Relaxed surfaces of Ge3N4 (P63/m)

Miller indices refer to the conventional cell with roughly a = 8.0 Å, c = 3.1 Å. A slab's termination, or an adsorbate's site, needn't be the most stable one. Unless it was free, the lattice is the bulk crystal's, which may come from another functional.

A (10-11) slab (24 Ge and 32 N atoms), relaxed in r2SCAN with the first 21 atoms held:
56
Lattice="8.044 0 0 4.022 7.6169 0 0 0 24.6202" pbc="T T F"
N 6.603 4.731 10.244
N 1.441 0.251 10.542
Ge 11.81 7.208 10.833
N 2.547 2.98 11.019
Ge 5.465 1.711 11.58
N 4.022 5.549 11.567
N 9.15 5.531 11.574
Ge 2.323 1.306 11.759
Ge 5.721 4.922 11.844
N 4.022 0.679 12.036
N 6.938 0.696 12.028
Ge 2.579 4.517 12.023
N 5.497 3.248 12.584
Ge 8.3 6.637 12.77
N 6.603 5.977 13.061
N 1.441 1.496 13.359
Ge 7.788 0.837 13.65
N 2.547 4.225 13.836
Ge 5.465 2.956 14.397
N 4.022 6.794 14.384
N 9.15 6.777 14.391
Ge 9.032 3.141 7.058
N 6.49 1.471 7.299
N 6.779 2.619 7.51
N 5.543 6.503 7.714
N 2.173 1.883 8.111
Ge 4.008 5.953 8.261
N 4.046 4.189 8.597
N 9.146 4.274 8.682
Ge 2.22 0.17 8.783
Ge 5.459 0.492 8.78
Ge 5.765 3.606 9.041
N 7.995 7.098 9.031
Ge 2.547 3.265 9.234
N 10.888 6.986 9.247
N 5.39 1.997 9.817
Ge 8.301 5.414 9.851
Ge 2.37 2.525 14.55
Ge 5.726 6.152 14.717
N 7.048 2.058 14.83
Ge 10.609 5.783 14.768
N 4.05 1.905 14.861
N 5.341 4.469 15.438
Ge 4.279 0.233 15.637
N 6.594 7.213 15.925
N 1.676 2.642 16.305
Ge 7.832 2.298 16.527
N 10.519 5.57 16.606
N 5.199 0.63 17.132
Ge 2.718 3.895 17.178
Ge 5.554 3.879 17.236
N 8.142 0.587 17.256
Ge 10.652 7.297 17.275
Ge 1.992 0.413 17.562
N 7.186 3.489 17.674
N 4.098 3.614 18.207

A (11-21) slab (60 Ge and 80 N atoms), relaxed in r2SCAN with the first 48 atoms held:
140
Lattice="8.6135 0 0 -3.3042 16.3885 0 0 0 26.127" pbc="T T F"
Ge 3.826 1.771 10.929
Ge 6.48 9.966 10.929
Ge 3.514 4.983 11.119
Ge -2.445 13.177 11.119
Ge 0.892 0.803 11.651
Ge 3.546 8.998 11.651
Ge 0.58 4.015 11.841
Ge 3.234 12.209 11.841
N 1.927 5.246 11.996
N 4.582 13.44 11.996
Ge 6.473 5.726 12.186
Ge 0.514 13.92 12.186
N 4.888 4.794 12.322
N 0.344 7.786 12.343
N -1.071 12.988 12.322
N 2.999 15.98 12.343
N 1.101 2.402 12.547
N 3.756 10.596 12.547
N 4.406 1.87 12.669
N -1.553 10.064 12.669
N -0.796 4.681 12.873
N 3.274 7.673 12.893
N 1.859 12.875 12.873
N -2.685 15.867 12.893
Ge 1.689 6.74 13.029
Ge 4.343 14.934 13.029
N 6.234 7.22 13.219
N 0.275 15.414 13.219
Ge 4.927 0.257 13.374
Ge -1.032 8.451 13.374
Ge 4.615 3.468 13.564
Ge -1.344 11.663 13.564
Ge 4.648 7.483 14.096
Ge -1.311 15.677 14.096
Ge 1.681 2.5 14.286
Ge 4.336 10.695 14.286
N 3.029 3.731 14.442
N 5.684 11.926 14.442
Ge 7.574 4.212 14.631
Ge 1.616 12.406 14.631
N 5.989 3.279 14.768
N 1.445 6.271 14.788
N 0.031 11.473 14.768
N 4.1 14.465 14.788
N 2.202 0.887 14.992
N 4.857 9.081 14.992
N 5.507 0.356 15.114
N -0.451 8.55 15.114
N 1.382 7.978 5.084
N 1.955 7.837 6.004
N 6.86 5.176 6.526
N 5.683 0.172 6.791
Ge 1.499 15.1 7.106
N 4.17 2.741 7.347
N -1.033 5.144 7.349
Ge 1.639 0.574 7.551
N 6.365 10.229 7.626
N 5.106 13.275 7.607
N 1.459 13.481 7.687
N 0.034 0.02 7.879
Ge 4.897 9.179 7.893
N 0.982 10.508 7.853
Ge 4.766 1.203 7.979
N 1.418 2.332 8.038
N 4.604 7.423 8.024
N 2.148 5.09 8.091
N -0.116 16.124 8.053
N 3.846 10.551 8.176
Ge -0.592 10.05 8.343
Ge 2.935 3.441 8.389
Ge 5.304 11.755 8.424
Ge 5.09 14.732 8.622
Ge 2.887 6.716 8.668
Ge 0.613 5.347 9.126
Ge 2.271 10.597 9.125
Ge 0.074 2.159 9.227
N 1.053 7.084 9.24
Ge 2.128 13.725 9.358
N 3.491 14.968 9.532
N 5.183 1.122 9.834
Ge -0.584 15.416 9.782
Ge 5.448 7.136 9.893
N -0.797 9.214 9.937
N 0.082 3.856 10.021
N -2.185 14.581 9.97
N 2.581 12.123 10.121
N 3.277 3.395 10.23
N 3.801 6.429 10.185
N 6.027 11.599 10.176
N 6.855 6.173 10.412
N 2.194 9.248 10.437
Ge 6.502 0.056 10.542
N 0.794 14.441 10.463
N 8.065 1.107 10.552
Ge 0.627 8.3 10.59
N 5.103 8.812 10.638
N 2.426 0.612 10.685
N 0.326 3.215 15.25
N 2.981 11.413 15.285
N 4.373 6.169 15.366
N -1.615 14.39 15.399
Ge 2.787 5.244 15.456
Ge 5.415 13.432 15.454
N 7.367 5.684 15.716
N 1.358 13.866 15.662
Ge 2.699 15.102 15.832
Ge 0.081 6.925 15.868
Ge -0.305 10.138 16.024
Ge 5.864 1.915 16.054
Ge 5.792 6.056 16.633
Ge -0.189 14.175 16.577
Ge 2.698 0.916 16.782
Ge 5.34 8.979 16.801
Ge 0.288 3.007 17.047
N -1.927 10.327 17.009
N 4.227 2.018 17.091
Ge 2.837 11.16 17.073
N 2.447 4.551 17.161
N 1.101 10.2 17.249
N 4.986 12.858 17.194
N 7.206 2.071 17.361
N 0.11 15.761 17.424
Ge 4.002 3.742 17.513
N 1.059 7.148 17.465
N 6.068 7.562 17.504
Ge 2.033 8.625 17.461
N 3.635 9.507 17.567
Ge -2.095 11.999 17.555
N 3.048 15.295 17.608
N 1.206 1.524 17.656
N 5.517 4.591 17.759
N -0.517 12.789 17.777
N -0.084 4.357 18.196
N 2.444 12.4 18.298
Ge 8.229 0.655 18.372
Ge 1.606 16.091 18.596
Ge 1.388 5.47 18.671
Ge 3.815 13.731 18.687
Ge 6.87 3.716 18.929
Ge 0.766 11.776 18.951
